Relaxed surfaces of MgV2O5 (Cmcm)

Miller indices refer to the conventional cell with roughly a = 3.7 Å, b = 10.2 Å, c = 11.2 Å. A slab's termination, or an adsorbate's site, needn't be the most stable one. Unless it was free, the lattice is the bulk crystal's, which may come from another functional.

A (010) slab with CO added as an adsorbate (CMg8O41V16), relaxed in r2SCAN+U with the first 26 atoms held:
66
Lattice="7.3453 0 0 0 11.0194 0 0 0 23.7338" pbc="T T F"
O 3.662 1.145 5.962
O 7.335 1.13 5.968
O 3.662 4.377 5.968
O 7.339 4.366 5.964
Mg 0.001 8.263 7.193
Mg 3.673 8.26 7.189
V 3.659 1.041 7.534
V 7.333 1.036 7.541
V 3.661 4.47 7.54
V 7.334 4.466 7.536
O 1.837 8.261 7.64
O 5.509 8.262 7.639
O 0.001 6.432 8.001
O 3.673 6.434 8.012
O 0.001 10.089 8.014
O 3.673 10.093 7.994
O 1.825 0.836 8.26
O 5.495 0.836 8.257
O 1.823 4.668 8.26
O 5.497 4.668 8.259
O 3.66 2.754 8.519
O 7.332 2.751 8.519
V 1.836 6.532 8.694
V 5.513 6.533 8.693
V 1.842 9.992 8.692
V 5.507 9.993 8.691
Mg 1.822 2.757 9.38
Mg 5.498 2.758 9.379
O 1.828 6.908 10.269
O 5.51 6.911 10.268
O 1.838 9.605 10.265
O 5.497 9.607 10.265
O 1.868 1.4 10.949
O 5.457 1.4 10.948
O 1.758 4.099 10.98
O 5.563 4.1 10.979
Mg 1.831 8.255 11.857
Mg 5.509 8.257 11.857
V 1.825 1.017 12.521
V 5.486 1.018 12.521
V 1.792 4.471 12.556
V 5.518 4.471 12.555
O 3.67 8.251 12.719
O 7.343 8.267 12.73
O 1.825 6.338 12.987
O 5.515 6.339 12.987
O 1.835 10.172 12.977
O 5.504 10.172 12.976
O 3.657 0.909 13.228
O 7.33 0.911 13.167
O 3.657 4.572 13.198
O 7.329 4.572 13.309
O 1.813 2.732 13.579
O 5.5 2.733 13.578
V 3.67 6.531 13.689
V 7.342 6.555 13.722
V 3.669 9.967 13.698
V 7.342 9.995 13.688
Mg 3.657 2.746 13.997
Mg 7.329 2.703 14.133
O 3.667 6.616 15.264
O 7.339 6.713 15.291
O 3.664 9.872 15.273
O 7.339 9.993 15.272
C 7.333 1.803 16.33
O 0.001 1.372 17.362
